Relaxed structures from a DFT study of SiHMe3 adsorbed on bare cubic TaN(100), distorted

They can include metastable forms and reference structures, such as a clean host or a free molecule. Learned potentials proposed many of the starting structures, and made any amorphous part.

A slab (C3H10N48SiTa48), relaxed in r2SCAN+rVV10 with the first 32 atoms held:
110
Lattice="12.4087 0 0 0 12.4087 0 0 0 26" pbc="T T F"
N 0 0 5
N 3.102 0 5
N 6.204 0 5
N 9.306 0 5
Ta 1.551 1.551 5
Ta 4.653 1.551 5
Ta 7.755 1.551 5
Ta 10.858 1.551 5
N 0 3.102 5
N 3.102 3.102 5
N 6.204 3.102 5
N 9.306 3.102 5
Ta 1.551 4.653 5
Ta 4.653 4.653 5
Ta 7.755 4.653 5
Ta 10.858 4.653 5
N 0 6.204 5
N 3.102 6.204 5
N 6.204 6.204 5
N 9.306 6.204 5
Ta 1.551 7.755 5
Ta 4.653 7.755 5
Ta 7.755 7.755 5
Ta 10.858 7.755 5
N 0 9.306 5
N 3.102 9.306 5
N 6.204 9.306 5
N 9.306 9.306 5
Ta 1.551 10.858 5
Ta 4.653 10.858 5
Ta 7.755 10.858 5
Ta 10.858 10.858 5
N 4.59 1.373 7.101
N 10.838 1.377 7.14
N 1.604 1.743 7.101
N 7.766 1.717 7.15
Ta 9.448 3.106 7.115
N 1.586 4.468 7.094
N 7.756 4.48 7.138
N 10.854 4.823 7.144
N 4.658 4.859 7.066
Ta 9.167 6.199 7.119
N 4.631 7.554 7.105
N 10.848 7.582 7.147
N 1.609 7.928 7.109
N 7.775 7.934 7.132
Ta 9.458 9.307 7.114
N 1.603 10.665 7.104
N 7.765 10.681 7.144
N 4.596 11.041 7.104
N 10.851 11.029 7.143
Ta 9.156 12.402 7.113
Ta 0.144 -0.001 7.187
Ta 2.878 0.001 7.161
Ta 3.316 3.131 7.173
Ta 6.053 3.101 7.221
Ta 12.318 3.099 7.225
Ta 0.154 6.205 7.194
Ta 2.906 6.191 7.169
Ta 3.321 9.291 7.155
Ta 6.061 9.306 7.199
Ta 12.329 9.303 7.227
Ta 6.284 12.405 7.223
Ta 6.32 6.205 7.258
Ta 7.627 1.422 9.249
Ta 4.782 1.451 9.221
Ta 1.426 1.632 9.22
Ta 10.982 1.665 9.239
Ta 10.986 4.535 9.244
Ta 1.425 4.579 9.214
Ta 4.722 4.654 9.24
Ta 7.652 4.763 9.236
Ta 4.761 7.73 9.215
Ta 7.657 7.659 9.228
Ta 1.427 7.843 9.226
Ta 10.99 7.873 9.245
Ta 10.989 10.741 9.243
Ta 1.435 10.772 9.223
Ta 4.779 10.934 9.226
Ta 7.629 10.969 9.244
N 9.319 3.099 9.349
N 9.299 12.404 9.346
N 3.12 3.074 9.383
N 3.063 6.215 9.353
N 9.309 6.202 9.355
N 3.14 9.316 9.378
N 9.321 9.309 9.353
N 3.069 12.404 9.357
N 6.261 3.084 9.546
N 12.379 6.207 9.543
N 12.378 12.407 9.54
N 6.244 9.308 9.567
N 6.168 6.216 9.758
N 0.017 3.096 9.93
N 0.022 9.309 9.939
N 6.189 12.398 9.953
H 4.691 4.635 11.242
H 3.621 1.764 11.898
H 1.638 3.987 11.935
H 2.167 5.677 12.144
H 5.323 2.004 12.357
Si 4.055 4.125 12.517
C 2.271 4.658 12.527
C 4.292 2.281 12.592
H 1.869 4.645 13.544
H 4.071 1.902 13.594
H 6.119 4.765 13.716
H 4.972 6.106 13.673
C 5.062 5.024 13.798
H 4.729 4.772 14.808

A slab (C3H10N48SiTa48), relaxed in r2SCAN+rVV10 with the first 32 atoms held:
110
Lattice="12.4087 0 0 0 12.4087 0 0 0 26" pbc="T T F"
N 0 0 5
N 3.102 0 5
N 6.204 0 5
N 9.306 0 5
Ta 1.551 1.551 5
Ta 4.653 1.551 5
Ta 7.755 1.551 5
Ta 10.858 1.551 5
N 0 3.102 5
N 3.102 3.102 5
N 6.204 3.102 5
N 9.306 3.102 5
Ta 1.551 4.653 5
Ta 4.653 4.653 5
Ta 7.755 4.653 5
Ta 10.858 4.653 5
N 0 6.204 5
N 3.102 6.204 5
N 6.204 6.204 5
N 9.306 6.204 5
Ta 1.551 7.755 5
Ta 4.653 7.755 5
Ta 7.755 7.755 5
Ta 10.858 7.755 5
N 0 9.306 5
N 3.102 9.306 5
N 6.204 9.306 5
N 9.306 9.306 5
Ta 1.551 10.858 5
Ta 4.653 10.858 5
Ta 7.755 10.858 5
Ta 10.858 10.858 5
N 4.596 1.367 7.099
N 10.841 1.382 7.143
N 1.601 1.741 7.101
N 7.764 1.718 7.148
Ta 9.444 3.108 7.115
N 1.592 4.469 7.098
N 7.752 4.479 7.137
N 10.854 4.823 7.147
N 4.643 4.855 7.073
Ta 9.167 6.196 7.119
N 4.625 7.556 7.103
N 10.848 7.581 7.144
N 1.606 7.935 7.108
N 7.775 7.928 7.133
Ta 9.456 9.306 7.115
N 1.603 10.665 7.104
N 7.766 10.681 7.144
N 4.599 11.041 7.103
N 10.849 11.029 7.143
Ta 9.159 12.404 7.112
Ta 2.88 0 7.161
Ta 3.317 3.122 7.164
Ta 6.05 3.1 7.225
Ta 12.32 3.102 7.23
Ta 0.153 6.206 7.19
Ta 2.898 6.197 7.167
Ta 3.322 9.294 7.158
Ta 6.061 9.303 7.198
Ta 12.328 9.304 7.226
Ta 0.145 12.407 7.189
Ta 6.287 12.404 7.224
Ta 6.309 6.203 7.254
Ta 7.627 1.421 9.248
Ta 4.773 1.456 9.218
Ta 1.427 1.63 9.22
Ta 10.982 1.667 9.241
Ta 10.986 4.539 9.244
Ta 1.423 4.574 9.22
Ta 4.739 4.668 9.247
Ta 7.655 4.768 9.233
Ta 4.764 7.716 9.216
Ta 7.654 7.658 9.231
Ta 1.428 7.839 9.226
Ta 10.989 7.871 9.243
Ta 10.986 10.74 9.243
Ta 1.433 10.773 9.224
Ta 4.779 10.935 9.225
Ta 7.63 10.969 9.243
N 3.063 6.216 9.347
N 9.299 12.406 9.346
N 3.122 3.079 9.366
N 9.318 3.102 9.352
N 9.31 6.205 9.358
N 3.139 9.314 9.372
N 9.319 9.308 9.353
N 3.067 12.403 9.359
N 6.262 3.085 9.547
N 12.382 6.206 9.544
N 12.376 12.407 9.541
N 6.243 9.308 9.561
N 6.178 6.22 9.797
N 0.023 3.101 9.925
N 0.021 9.309 9.935
N 6.19 12.398 9.947
H 4.455 4.64 11.235
H 5.208 1.64 11.946
H 3.468 2.017 12.084
H 7.276 3.793 12.22
C 4.457 2.201 12.514
Si 4.842 4.022 12.566
H 6.857 5.441 12.719
C 6.636 4.384 12.882
H 4.459 1.781 13.524
H 2.659 4.754 13.466
C 3.705 4.939 13.722
H 3.878 6.015 13.668
H 6.903 4.135 13.913
H 3.859 4.622 14.756

A slab (C3H10N48SiTa48), relaxed in r2SCAN+rVV10 with the first 32 atoms held:
110
Lattice="12.4087 0 0 0 12.4087 0 0 0 26" pbc="T T F"
N 0 0 5
N 3.102 0 5
N 6.204 0 5
N 9.306 0 5
Ta 1.551 1.551 5
Ta 4.653 1.551 5
Ta 7.755 1.551 5
Ta 10.858 1.551 5
N 0 3.102 5
N 3.102 3.102 5
N 6.204 3.102 5
N 9.306 3.102 5
Ta 1.551 4.653 5
Ta 4.653 4.653 5
Ta 7.755 4.653 5
Ta 10.858 4.653 5
N 0 6.204 5
N 3.102 6.204 5
N 6.204 6.204 5
N 9.306 6.204 5
Ta 1.551 7.755 5
Ta 4.653 7.755 5
Ta 7.755 7.755 5
Ta 10.858 7.755 5
N 0 9.306 5
N 3.102 9.306 5
N 6.204 9.306 5
N 9.306 9.306 5
Ta 1.551 10.858 5
Ta 4.653 10.858 5
Ta 7.755 10.858 5
Ta 10.858 10.858 5
N 4.655 1.348 7.108
N 10.847 1.383 7.137
N 1.606 1.73 7.107
N 7.781 1.733 7.123
Ta 3.315 3.085 7.15
Ta 9.469 3.115 7.111
N 1.605 4.466 7.106
N 7.767 4.479 7.147
N 4.598 4.837 7.104
N 10.857 4.835 7.146
Ta 9.157 6.199 7.12
N 4.595 7.573 7.103
N 10.843 7.586 7.148
N 7.773 7.925 7.141
N 1.611 7.95 7.106
Ta 9.461 9.314 7.114
N 1.599 10.686 7.109
N 7.756 10.675 7.1
N 10.863 11.032 7.135
N 4.662 11.064 7.103
Ta 9.167 12.397 7.133
Ta 0.155 0.006 7.19
Ta 2.914 0.001 7.157
Ta 6.069 3.106 7.212
Ta 12.331 3.106 7.225
Ta 0.144 6.212 7.191
Ta 2.883 6.208 7.157
Ta 6.287 6.202 7.225
Ta 3.313 9.331 7.156
Ta 6.065 9.304 7.217
Ta 12.332 9.305 7.223
Ta 6.352 12.406 7.27
Ta 7.66 1.469 9.214
Ta 1.437 1.632 9.222
Ta 4.73 1.585 9.205
Ta 11.001 1.674 9.238
Ta 10.994 4.544 9.244
Ta 1.444 4.569 9.225
Ta 4.775 4.718 9.226
Ta 7.636 4.763 9.245
Ta 7.632 7.635 9.242
Ta 4.773 7.679 9.223
Ta 1.444 7.844 9.226
Ta 10.998 7.869 9.247
Ta 11.003 10.737 9.233
Ta 1.436 10.775 9.224
Ta 4.724 10.822 9.204
Ta 7.681 10.958 9.25
N 3.07 0.002 9.342
N 9.336 0.013 9.343
N 9.304 6.203 9.349
N 9.329 9.303 9.344
N 3.14 3.12 9.407
N 9.325 3.107 9.351
N 3.075 6.202 9.352
N 3.14 9.288 9.413
N 12.392 0.002 9.54
N 12.388 6.206 9.545
N 6.246 3.111 9.597
N 6.242 9.29 9.562
N 6.099 0.006 9.655
N 0.026 3.106 9.934
N 6.18 6.201 9.916
N 0.027 9.302 9.946
H 7.79 10.864 11.263
H 8.602 1.513 11.632
H 6.877 1.206 12.032
H 10.683 11.816 11.986
C 7.912 1.023 12.335
H 10.292 10.18 12.55
Si 8.267 11.609 12.498
C 10.079 11.242 12.697
H 8.061 1.532 13.293
H 6.158 10.992 13.625
H 10.419 11.512 13.701
C 7.219 10.826 13.822
H 7.387 9.748 13.867
H 7.45 11.246 14.804

A slab (C3H10N48SiTa48), relaxed in r2SCAN+rVV10 with the first 32 atoms held:
110
Lattice="12.4087 0 0 0 12.4087 0 0 0 26" pbc="T T F"
N 0 0 5
N 3.102 0 5
N 6.204 0 5
N 9.306 0 5
Ta 1.551 1.551 5
Ta 4.653 1.551 5
Ta 7.755 1.551 5
Ta 10.858 1.551 5
N 0 3.102 5
N 3.102 3.102 5
N 6.204 3.102 5
N 9.306 3.102 5
Ta 1.551 4.653 5
Ta 4.653 4.653 5
Ta 7.755 4.653 5
Ta 10.858 4.653 5
N 0 6.204 5
N 3.102 6.204 5
N 6.204 6.204 5
N 9.306 6.204 5
Ta 1.551 7.755 5
Ta 4.653 7.755 5
Ta 7.755 7.755 5
Ta 10.858 7.755 5
N 0 9.306 5
N 3.102 9.306 5
N 6.204 9.306 5
N 9.306 9.306 5
Ta 1.551 10.858 5
Ta 4.653 10.858 5
Ta 7.755 10.858 5
Ta 10.858 10.858 5
N 4.598 1.369 7.105
N 10.831 1.376 7.137
N 7.767 1.721 7.144
N 1.558 1.754 7.108
Ta 9.445 3.116 7.129
N 1.552 4.448 7.103
N 7.746 4.478 7.137
N 4.605 4.826 7.108
N 10.861 4.832 7.104
Ta 9.156 6.192 7.116
N 4.594 7.561 7.104
N 10.842 7.584 7.137
N 1.609 7.939 7.101
N 7.77 7.923 7.144
Ta 9.454 9.311 7.119
N 1.605 10.676 7.104
N 7.759 10.677 7.144
N 4.601 11.046 7.105
N 10.845 11.032 7.149
Ta 9.149 12.399 7.112
Ta 0.135 0 7.207
Ta 2.887 0.017 7.151
Ta 3.296 3.101 7.159
Ta 6.048 3.094 7.191
Ta 0.143 6.206 7.212
Ta 2.888 6.183 7.157
Ta 6.281 6.204 7.223
Ta 3.322 9.303 7.158
Ta 6.059 9.3 7.191
Ta 12.327 9.311 7.221
Ta 6.285 12.407 7.227
Ta 12.272 3.105 7.266
Ta 7.62 1.432 9.243
Ta 1.462 1.536 9.209
Ta 4.769 1.472 9.222
Ta 10.956 1.639 9.226
Ta 1.468 4.661 9.207
Ta 4.77 4.737 9.225
Ta 7.614 4.766 9.232
Ta 7.614 7.64 9.243
Ta 4.762 7.668 9.224
Ta 1.431 7.839 9.223
Ta 10.986 7.88 9.235
Ta 10.98 10.746 9.247
Ta 1.425 10.787 9.225
Ta 4.762 10.939 9.224
Ta 7.622 10.97 9.242
N 3.133 3.101 9.346
N 9.283 3.088 9.346
Ta 10.936 4.558 9.252
N 9.289 6.208 9.348
N 9.312 9.307 9.35
N 3.062 6.217 9.399
N 3.131 9.31 9.356
N 3.063 12.394 9.395
N 9.29 12.403 9.351
N 6.223 3.1 9.542
N 6.228 9.304 9.543
N 12.375 6.221 9.555
N 12.363 12.403 9.588
N 0.084 3.09 9.697
N 6.177 6.208 9.944
N 0.024 9.31 9.932
N 6.176 12.405 9.926
H 10.853 4.487 11.27
H 7.856 5.174 12.042
H 9.901 7.334 12
H 8.323 3.472 12.254
H 11.582 7.068 12.501
C 8.476 4.487 12.63
Si 10.273 4.965 12.586
C 10.543 6.8 12.708
H 11.152 2.924 13.665
H 12.352 4.218 13.698
H 8.096 4.524 13.656
H 10.295 7.16 13.71
C 11.289 3.998 13.81
H 11 4.239 14.836

A slab (C3H10N48SiTa48), relaxed in r2SCAN+rVV10 with the first 32 atoms held:
110
Lattice="12.4087 0 0 0 12.4087 0 0 0 26" pbc="T T F"
N 0 0 5
N 3.102 0 5
N 6.204 0 5
N 9.306 0 5
Ta 1.551 1.551 5
Ta 4.653 1.551 5
Ta 7.755 1.551 5
Ta 10.858 1.551 5
N 0 3.102 5
N 3.102 3.102 5
N 6.204 3.102 5
N 9.306 3.102 5
Ta 1.551 4.653 5
Ta 4.653 4.653 5
Ta 7.755 4.653 5
Ta 10.858 4.653 5
N 0 6.204 5
N 3.102 6.204 5
N 6.204 6.204 5
N 9.306 6.204 5
Ta 1.551 7.755 5
Ta 4.653 7.755 5
Ta 7.755 7.755 5
Ta 10.858 7.755 5
N 0 9.306 5
N 3.102 9.306 5
N 6.204 9.306 5
N 9.306 9.306 5
Ta 1.551 10.858 5
Ta 4.653 10.858 5
Ta 7.755 10.858 5
Ta 10.858 10.858 5
N 4.638 1.355 7.118
N 10.851 1.372 7.143
N 1.607 1.732 7.108
N 7.781 1.73 7.135
Ta 3.31 3.102 7.136
Ta 9.481 3.102 7.111
N 1.607 4.471 7.108
N 7.781 4.474 7.135
N 4.638 4.849 7.118
N 10.851 4.832 7.143
Ta 9.156 6.207 7.132
N 4.639 7.558 7.108
N 10.853 7.579 7.142
N 1.608 7.936 7.108
N 7.772 7.938 7.117
Ta 3.309 9.306 7.147
Ta 9.48 9.306 7.107
N 1.608 10.677 7.108
N 7.772 10.675 7.117
N 10.853 11.033 7.142
N 4.639 11.055 7.108
Ta 9.156 12.406 7.132
Ta 0.148 -0.001 7.193
Ta 2.904 0 7.155
Ta 6.332 -0.001 7.25
Ta 6.082 3.102 7.221
Ta 12.333 3.102 7.222
Ta 0.148 6.205 7.193
Ta 2.904 6.204 7.155
Ta 6.332 6.205 7.25
Ta 6.073 9.306 7.228
Ta 12.338 9.306 7.22
Ta 7.662 1.49 9.222
Ta 1.443 1.627 9.223
Ta 4.752 1.586 9.217
Ta 10.995 1.664 9.243
Ta 10.995 4.54 9.243
Ta 1.443 4.577 9.223
Ta 4.752 4.618 9.217
Ta 7.662 4.714 9.222
Ta 7.672 7.665 9.223
Ta 1.451 7.837 9.223
Ta 4.739 7.782 9.21
Ta 11.016 7.872 9.243
Ta 11.016 10.741 9.243
Ta 1.451 10.775 9.223
Ta 4.739 10.831 9.211
Ta 7.672 10.948 9.223
N 3.082 0.002 9.333
N 9.313 0.009 9.347
N 3.082 6.202 9.333
N 9.313 6.195 9.347
N 9.333 9.306 9.338
N 3.137 3.102 9.419
N 9.324 3.102 9.362
N 3.143 9.306 9.436
N 12.393 0 9.545
N 12.393 6.204 9.545
N 6.252 9.306 9.607
N 6.131 0.012 9.687
N 6.259 3.102 9.663
N 6.131 6.192 9.687
N 0.032 3.102 9.924
N 0.035 9.306 9.944
H 8.812 7.842 11.576
H 8.813 10.77 11.575
H 7.01 7.721 11.689
H 7.01 10.892 11.689
C 7.95 7.78 12.253
C 7.951 10.832 12.252
H 8.044 6.845 12.809
H 8.046 11.768 12.808
Si 7.901 9.306 13.345
H 5.464 9.307 13.733
H 9.104 9.306 14.222
C 6.348 9.307 14.377
H 6.293 8.425 15.018
H 6.293 10.19 15.018

A slab (C3H10N48SiTa48), relaxed in r2SCAN+rVV10 with the first 32 atoms held:
110
Lattice="12.4087 0 0 0 12.4087 0 0 0 26" pbc="T T F"
N 0 0 5
N 3.102 0 5
N 6.204 0 5
N 9.306 0 5
Ta 1.551 1.551 5
Ta 4.653 1.551 5
Ta 7.755 1.551 5
Ta 10.858 1.551 5
N 0 3.102 5
N 3.102 3.102 5
N 6.204 3.102 5
N 9.306 3.102 5
Ta 1.551 4.653 5
Ta 4.653 4.653 5
Ta 7.755 4.653 5
Ta 10.858 4.653 5
N 0 6.204 5
N 3.102 6.204 5
N 6.204 6.204 5
N 9.306 6.204 5
Ta 1.551 7.755 5
Ta 4.653 7.755 5
Ta 7.755 7.755 5
Ta 10.858 7.755 5
N 0 9.306 5
N 3.102 9.306 5
N 6.204 9.306 5
N 9.306 9.306 5
Ta 1.551 10.858 5
Ta 4.653 10.858 5
Ta 7.755 10.858 5
Ta 10.858 10.858 5
N 4.613 1.356 7.102
N 10.85 1.38 7.144
N 1.601 1.733 7.101
N 7.777 1.711 7.147
Ta 9.454 3.102 7.11
N 1.6 4.458 7.096
N 4.612 4.826 7.057
N 10.858 4.824 7.147
Ta 9.169 6.19 7.12
N 4.589 7.585 7.12
N 10.846 7.579 7.147
N 1.602 7.947 7.11
N 7.768 7.916 7.139
Ta 9.455 9.314 7.106
N 1.579 10.67 7.095
N 7.766 10.678 7.143
N 10.865 11.028 7.143
N 4.62 11.052 7.102
Ta 9.172 12.395 7.114
Ta 0.157 0.004 7.203
Ta 3.332 3.097 7.167
Ta 6.053 3.103 7.203
Ta 12.325 3.101 7.231
N 7.753 4.483 7.158
Ta 0.153 6.204 7.198
Ta 2.894 6.199 7.17
Ta 6.252 6.175 7.243
Ta 3.311 9.333 7.157
Ta 6.051 9.306 7.193
Ta 12.319 9.301 7.238
Ta 2.894 12.4 7.161
Ta 6.298 12.402 7.236
Ta 7.633 1.434 9.241
Ta 4.775 1.47 9.22
Ta 1.427 1.621 9.221
Ta 10.981 1.664 9.238
Ta 10.982 4.539 9.245
Ta 1.432 4.583 9.219
Ta 7.622 4.762 9.248
Ta 4.8 7.631 9.233
Ta 7.657 7.656 9.221
Ta 1.446 7.822 9.223
Ta 10.992 7.862 9.241
Ta 10.982 10.742 9.237
Ta 1.443 10.801 9.214
Ta 4.771 10.925 9.222
Ta 7.632 10.969 9.239
N 3.118 3.091 9.321
N 9.312 3.109 9.34
N 3.146 9.285 9.345
N 9.314 9.295 9.341
N 3.069 0.001 9.377
Ta 4.736 4.716 9.405
N 3.058 6.212 9.368
N 9.31 6.194 9.352
N 9.303 12.404 9.354
N 6.26 3.08 9.537
N 6.235 9.308 9.538
N 12.375 6.205 9.556
N 12.372 12.407 9.556
N 0.031 3.1 9.907
N 0.04 9.31 9.881
N 6.184 12.402 9.909
N 6.288 6.244 10.252
H 4.518 4.544 11.178
H 8.799 7.379 11.939
H 7.607 8.701 11.917
Si 6.449 6.444 12.009
H 4.638 8.129 12.202
C 7.822 7.703 12.315
H 7.957 4.522 12.426
H 4.019 6.495 12.519
H 6.265 4.054 12.662
C 4.863 7.167 12.681
C 6.989 4.853 12.822
H 7.937 7.826 13.398
H 4.948 7.371 13.752
H 7.123 4.999 13.898

A slab (C3H10N48SiTa48), relaxed in rev-vdW-DF2 with the first 32 atoms held:
110
Lattice="12.4534 0 0 0 12.4534 0 0 0 26.0936" pbc="T T F"
N 0 0 5.018
N 3.113 0 5.018
N 6.226 0 5.018
N 9.339 0 5.018
Ta 1.557 1.557 5.018
Ta 4.67 1.557 5.018
Ta 7.783 1.557 5.018
Ta 10.897 1.557 5.018
N 0 3.113 5.018
N 3.113 3.113 5.018
N 6.226 3.113 5.018
N 9.339 3.113 5.018
Ta 1.557 4.67 5.018
Ta 4.67 4.67 5.018
Ta 7.783 4.67 5.018
Ta 10.897 4.67 5.018
N 0 6.226 5.018
N 3.113 6.226 5.018
N 6.226 6.226 5.018
N 9.339 6.226 5.018
Ta 1.557 7.783 5.018
Ta 4.67 7.783 5.018
Ta 7.783 7.783 5.018
Ta 10.897 7.783 5.018
N 0 9.339 5.018
N 3.113 9.339 5.018
N 6.226 9.339 5.018
N 9.339 9.339 5.018
Ta 1.557 10.897 5.018
Ta 4.67 10.897 5.018
Ta 7.783 10.897 5.018
Ta 10.897 10.897 5.018
N 4.636 1.377 7.145
N 1.584 1.737 7.148
N 1.578 4.489 7.141
N 4.666 4.859 7.11
N 4.65 7.599 7.15
N 1.579 10.714 7.147
Ta 0.128 0 7.233
N 10.882 1.388 7.165
N 7.79 1.721 7.169
Ta 3.296 3.125 7.19
Ta 9.479 3.114 7.162
N 7.784 4.5 7.16
N 10.886 4.836 7.166
Ta 0.13 6.227 7.235
Ta 2.935 6.22 7.183
Ta 9.196 6.224 7.165
N 10.885 7.612 7.165
N 1.585 7.957 7.154
N 7.795 7.955 7.157
Ta 3.294 9.338 7.176
Ta 6.097 9.339 7.242
Ta 9.484 9.339 7.164
N 7.791 10.726 7.165
N 4.639 11.076 7.151
N 10.889 11.063 7.164
Ta 9.194 12.449 7.159
Ta 2.922 12.452 7.179
Ta 6.088 3.115 7.256
Ta 12.35 3.111 7.255
Ta 6.338 6.227 7.271
Ta 12.354 9.335 7.259
Ta 6.325 12.449 7.255
Ta 4.761 1.516 9.256
Ta 7.689 1.465 9.277
Ta 1.462 1.583 9.264
Ta 10.993 1.639 9.276
Ta 1.454 4.648 9.255
Ta 4.728 4.65 9.285
Ta 10.991 4.588 9.277
Ta 7.704 4.753 9.271
Ta 7.705 7.719 9.27
Ta 1.465 7.811 9.27
Ta 4.755 7.798 9.265
Ta 10.99 7.866 9.276
Ta 10.993 10.817 9.276
Ta 1.473 10.871 9.264
Ta 4.758 10.907 9.268
Ta 7.69 10.968 9.277
N 3.126 3.093 9.435
N 9.34 3.109 9.414
N 3.076 6.233 9.412
N 9.347 6.227 9.418
N 3.141 9.344 9.441
N 9.34 9.345 9.423
N 9.343 12.45 9.411
N 3.081 12.451 9.426
N 6.276 3.098 9.6
N 12.424 6.229 9.615
N 6.261 9.341 9.639
N 12.425 12.452 9.613
N 6.19 6.238 9.698
N 0.031 3.113 9.804
N 0.032 9.343 9.793
N 6.193 12.443 9.797
H 4.666 4.68 11.291
H 3.738 1.836 12.071
H 1.806 4.177 12.305
H 5.484 2.031 12.427
C 4.469 2.333 12.732
Si 4.268 4.19 12.681
H 2.385 5.817 12.711
C 2.504 4.747 12.942
H 6.528 4.794 13.507
H 5.413 6.173 13.645
H 4.298 1.952 13.751
C 5.498 5.083 13.768
H 2.196 4.588 13.988
H 5.335 4.844 14.83

A slab (C3H10N48SiTa48), relaxed in vdW-DF2 with the first 32 atoms held:
110
Lattice="12.7711 0 0 0 12.7711 0 0 0 26.7592" pbc="T T F"
N 0 0 5.146
N 3.193 0 5.146
N 6.385 0 5.146
N 9.578 0 5.146
Ta 1.596 1.596 5.146
Ta 4.789 1.596 5.146
Ta 7.981 1.596 5.146
Ta 11.175 1.596 5.146
N 0 3.193 5.146
N 3.193 3.193 5.146
N 6.385 3.193 5.146
N 9.578 3.193 5.146
Ta 1.596 4.789 5.146
Ta 4.789 4.789 5.146
Ta 7.981 4.789 5.146
Ta 11.175 4.789 5.146
N 0 6.385 5.146
N 3.193 6.385 5.146
N 6.385 6.385 5.146
N 9.578 6.385 5.146
Ta 1.596 7.981 5.146
Ta 4.789 7.981 5.146
Ta 7.981 7.981 5.146
Ta 11.175 7.981 5.146
N 0 9.578 5.146
N 3.193 9.578 5.146
N 6.385 9.578 5.146
N 9.578 9.578 5.146
Ta 1.596 11.175 5.146
Ta 4.789 11.175 5.146
Ta 7.981 11.175 5.146
Ta 11.175 11.175 5.146
N 4.728 1.397 7.326
N 1.661 1.805 7.324
Ta 9.647 3.321 7.332
N 1.648 4.624 7.322
N 4.752 4.974 7.296
Ta 9.502 6.256 7.333
N 4.723 7.779 7.327
N 8.047 8.091 7.345
N 1.657 8.188 7.327
Ta 9.657 9.71 7.331
N 1.648 11.008 7.33
N 4.739 11.343 7.328
Ta 9.507 12.642 7.333
Ta 0.185 0.033 7.406
Ta 2.953 0.016 7.377
N 11.123 1.499 7.355
N 8.032 1.693 7.36
Ta 3.436 3.189 7.384
Ta 6.201 3.167 7.428
N 7.888 4.629 7.381
N 11.261 4.951 7.385
Ta 0.182 6.417 7.406
Ta 2.952 6.4 7.386
N 11.12 7.884 7.353
Ta 6.204 9.544 7.404
Ta 3.433 9.567 7.378
N 7.893 11.012 7.38
N 11.271 11.341 7.387
Ta 12.722 3.21 7.509
Ta 6.435 6.371 7.504
Ta 12.723 9.597 7.51
Ta 6.437 12.753 7.511
Ta 4.945 1.437 9.548
Ta 7.844 1.428 9.55
Ta 1.445 1.731 9.547
Ta 11.318 1.756 9.544
Ta 1.432 4.697 9.548
Ta 7.844 7.823 9.535
Ta 11.319 8.148 9.543
Ta 4.935 11.257 9.549
N 3.19 3.197 9.586
N 9.609 3.19 9.599
Ta 11.31 4.656 9.573
Ta 4.905 4.845 9.561
Ta 7.83 4.928 9.576
N 3.177 6.394 9.59
N 9.543 6.377 9.603
Ta 4.953 7.831 9.552
Ta 1.446 8.116 9.55
N 3.201 9.588 9.588
N 9.612 9.588 9.603
Ta 11.32 11.048 9.575
Ta 1.454 11.08 9.551
Ta 7.845 11.3 9.57
N 3.184 12.765 9.592
N 9.555 12.764 9.604
N 12.738 0.024 9.794
N 6.441 3.151 9.792
N 12.729 6.41 9.791
N 6.422 9.552 9.789
N 0.016 3.208 10.3
N 6.396 6.395 10.305
N 0.018 9.595 10.296
N 6.373 12.747 10.301
H 4.619 4.616 11.593
Si 4.633 4.64 13.109
H 3.713 2.325 13.225
H 6.719 3.281 13.225
H 2.405 3.513 13.208
H 3.094 6.601 13.18
H 4.786 7.122 13.219
H 7.088 5.012 13.256
C 3.402 3.302 13.605
C 6.399 4.248 13.625
C 4.082 6.374 13.592
H 3.324 3.23 14.694
H 6.486 4.21 14.714
H 4.026 6.476 14.68
